Relaxed structures: Fm-3m LiCl(100) on F-43m CuI(110)

6 cells of LiCl(100) on 3 of CuI(110), with [011] along [1-1-2]; the film is strained by +2.0% and −3.9% in the plane and +0.8% along its normal. The learned potential PET-MAD placed the film on the substrate, for up to three pairs of terminations. DFT then relaxed up to 6 Å on each side of the interface, with the rest of the substrate held and the rest of the film rigid, and the same atoms of each slab alone.

The interface (48 Cl, 27 Cu, 27 I and 48 Li atoms), relaxed in r2SCAN+rVV10:
150
Lattice="4.2321 5.9851 0 -8.4643 5.9851 0 0 0 51.84" pbc="T T F"
I -6.365 7.417 6.724
I -2.132 7.417 6.724
I 2.1 7.417 6.724
Cu -0.018 0.667 7.915
Cu -4.25 6.653 7.915
Cu -0.018 6.653 7.915
Cu -2.094 2.717 8.906
Cu -6.327 8.703 8.906
Cu -2.094 8.703 8.906
I -4.219 4.346 9.038
I 0.013 4.346 9.038
I -4.219 10.332 9.038
Cu -4.226 5.941 11.04
Cu 0.006 5.941 11.04
Cu -4.226 11.926 11.04
I -6.344 7.434 11.162
I -2.112 7.434 11.162
I 2.12 7.434 11.162
Cu -2.116 2.993 13.236
Cu 2.116 2.993 13.236
I -4.232 4.489 13.236
I 0 4.489 13.236
Cu -2.116 8.978 13.236
I -4.232 10.474 13.236
Cu 0 0 15.352
I -2.116 1.496 15.352
Cu -4.232 5.985 15.352
Cu 0 5.985 15.352
I -6.348 7.481 15.352
I -2.116 7.481 15.352
Cu -2.116 2.993 17.468
Cu 2.116 2.993 17.468
I -4.232 4.489 17.468
I 0 4.489 17.468
Cu -2.116 8.978 17.468
I -4.232 10.474 17.468
I -6.348 7.43 19.528
I -2.126 7.415 19.521
I 2.105 7.439 19.551
Cu -4.234 11.939 19.628
Cu 0.008 5.93 19.677
Cu -4.23 5.933 19.76
I -4.351 4.266 21.678
I -0.073 4.318 21.659
I -4.318 10.394 21.667
Cu -2.278 2.708 21.824
Cu -6.464 8.736 21.765
Cu -2.384 8.687 21.769
Cu -4.056 6.686 22.493
Cu 0.183 0.626 22.936
Cu 0.207 6.543 22.865
I -1.995 7.324 23.865
I -6.115 7.41 23.884
I -1.969 1.43 23.997
Cl 0.408 2.066 27.144
Cl -2.401 4.079 27.116
Cl 2.528 5.056 27.117
Cl -3.118 9.059 27.143
Cl -5.224 6.047 27.175
Cl -0.284 7.067 27.165
Li -2.053 1.586 27.327
Li -4.872 3.571 27.323
Li 0.06 4.564 27.318
Li -7.704 5.55 27.326
Li -2.763 6.557 27.334
Li -5.582 8.564 27.322
Cl -2.055 1.58 29.748
Li 0.41 2.079 29.685
Cl -4.877 3.568 29.749
Li -2.414 4.08 29.671
Cl 0.059 4.569 29.742
Li 2.526 5.072 29.673
Li -5.238 6.069 29.693
Li -0.292 7.069 29.69
Cl -5.586 8.561 29.748
Li -3.119 9.06 29.685
Cl -7.706 5.566 29.751
Cl -2.762 6.565 29.753
Li -2.061 1.581 32.285
Cl 0.408 2.079 32.285
Li -4.882 3.576 32.285
Cl -2.413 4.074 32.285
Li 0.055 4.573 32.285
Cl 2.524 5.072 32.285
Li -7.704 5.571 32.285
Cl -5.235 6.069 32.285
Li -2.766 6.568 32.285
Cl -0.297 7.067 32.285
Li -5.588 8.563 32.285
Cl -3.119 9.062 32.285
Cl -2.061 1.581 34.846
Li 0.408 2.079 34.846
Cl -4.882 3.576 34.846
Li -2.413 4.074 34.846
Cl 0.055 4.573 34.846
Li 2.524 5.072 34.846
Cl -7.704 5.571 34.846
Li -5.235 6.069 34.846
Cl -2.766 6.568 34.846
Li -0.297 7.067 34.846
Cl -5.588 8.563 34.846
Li -3.119 9.062 34.846
Li -2.061 1.581 37.407
Cl 0.408 2.079 37.407
Li -4.882 3.576 37.407
Cl -2.413 4.074 37.407
Li 0.055 4.573 37.407
Cl 2.524 5.072 37.407
Li -7.704 5.571 37.407
Cl -5.235 6.069 37.407
Li -2.766 6.568 37.407
Cl -0.297 7.067 37.407
Li -5.588 8.563 37.407
Cl -3.119 9.062 37.407
Cl -2.061 1.581 39.967
Li 0.408 2.079 39.967
Cl -4.882 3.576 39.967
Li -2.413 4.074 39.967
Cl 0.055 4.573 39.967
Li 2.524 5.072 39.967
Cl -7.704 5.571 39.967
Li -5.235 6.069 39.967
Cl -2.766 6.568 39.967
Li -0.297 7.067 39.967
Cl -5.588 8.563 39.967
Li -3.119 9.062 39.967
Cl 0.407 2.079 42.499
Cl -2.414 4.074 42.499
Cl 2.523 5.071 42.499
Cl -5.236 6.069 42.499
Cl -0.298 7.066 42.499
Cl -3.119 9.061 42.499
Li -2.053 1.587 42.566
Li -4.874 3.582 42.566
Li 0.063 4.58 42.566
Li -7.696 5.577 42.566
Li -2.758 6.575 42.566
Li -5.58 8.57 42.566
Li 0.411 2.084 44.94
Li -2.411 4.079 44.94
Li 2.527 5.077 44.94
Li -5.232 6.074 44.94
Li -0.295 7.072 44.94
Li -3.116 9.067 44.94
Cl -2.058 1.581 45.116
Cl -4.88 3.576 45.116
Cl 0.058 4.574 45.116
Cl -7.701 5.571 45.116
Cl -2.764 6.569 45.116
Cl -5.585 8.564 45.116

The strained slab of Fm-3m LiCl(100) alone (48 Cl and 48 Li atoms), relaxed in r2SCAN+rVV10:
96
Lattice="4.2321 5.9851 0 -8.4643 5.9851 0 0 0 32" pbc="T T F"
Cl 0.406 2.076 7.01
Cl -2.413 4.08 7.012
Cl 2.521 5.067 7.014
Cl -5.229 6.07 7.009
Cl -0.295 7.072 7.009
Cl -3.12 9.065 7.011
Li -2.062 1.589 7.195
Li -4.874 3.581 7.195
Li 0.059 4.571 7.194
Li -7.711 5.566 7.199
Li -2.766 6.572 7.196
Li -5.583 8.56 7.195
Li 2.524 5.067 9.545
Li -5.226 6.067 9.55
Li -3.12 9.065 9.548
Cl -2.059 1.582 9.628
Li 0.403 2.075 9.551
Cl -4.879 3.577 9.63
Li -2.409 4.075 9.554
Cl 0.054 4.575 9.629
Cl -7.705 5.568 9.629
Cl -2.764 6.57 9.63
Li -0.297 7.066 9.553
Cl -5.587 8.562 9.628
Li -2.061 1.581 12.161
Cl 0.408 2.079 12.161
Li -4.882 3.576 12.161
Cl -2.413 4.074 12.161
Li 0.055 4.573 12.161
Cl 2.524 5.072 12.161
Li -7.704 5.571 12.161
Cl -5.235 6.069 12.161
Li -2.766 6.568 12.161
Cl -0.297 7.067 12.161
Li -5.588 8.563 12.161
Cl -3.119 9.062 12.161
Cl -2.061 1.581 14.721
Li 0.408 2.079 14.721
Cl -4.882 3.576 14.721
Li -2.413 4.074 14.721
Cl 0.055 4.573 14.721
Li 2.524 5.072 14.721
Cl -7.704 5.571 14.721
Li -5.235 6.069 14.721
Cl -2.766 6.568 14.721
Li -0.297 7.067 14.721
Cl -5.588 8.563 14.721
Li -3.119 9.062 14.721
Li -2.061 1.581 17.282
Cl 0.408 2.079 17.282
Li -4.882 3.576 17.282
Cl -2.413 4.074 17.282
Li 0.055 4.573 17.282
Cl 2.524 5.072 17.282
Li -7.704 5.571 17.282
Cl -5.235 6.069 17.282
Li -2.766 6.568 17.282
Cl -0.297 7.067 17.282
Li -5.588 8.563 17.282
Cl -3.119 9.062 17.282
Cl -2.061 1.581 19.842
Li 0.408 2.079 19.842
Cl -4.882 3.576 19.842
Li -2.413 4.074 19.842
Cl 0.055 4.573 19.842
Li 2.524 5.072 19.842
Cl -7.704 5.571 19.842
Li -5.235 6.069 19.842
Cl -2.766 6.568 19.842
Li -0.297 7.067 19.842
Cl -5.588 8.563 19.842
Li -3.119 9.062 19.842
Li -2.053 1.587 22.441
Cl 0.407 2.079 22.374
Li -4.874 3.582 22.441
Cl -2.414 4.074 22.374
Li 0.063 4.58 22.441
Cl 2.523 5.071 22.374
Li -7.696 5.577 22.441
Cl -5.236 6.069 22.374
Li -2.758 6.575 22.441
Cl -0.298 7.066 22.374
Li -5.58 8.57 22.441
Cl -3.119 9.061 22.374
Li 0.411 2.084 24.814
Li -2.411 4.079 24.814
Li 2.527 5.077 24.814
Li -5.232 6.074 24.814
Li -0.295 7.072 24.814
Li -3.116 9.067 24.814
Cl -2.058 1.581 24.991
Cl -4.88 3.576 24.991
Cl 0.058 4.574 24.991
Cl -7.701 5.571 24.991
Cl -2.764 6.569 24.991
Cl -5.585 8.564 24.991
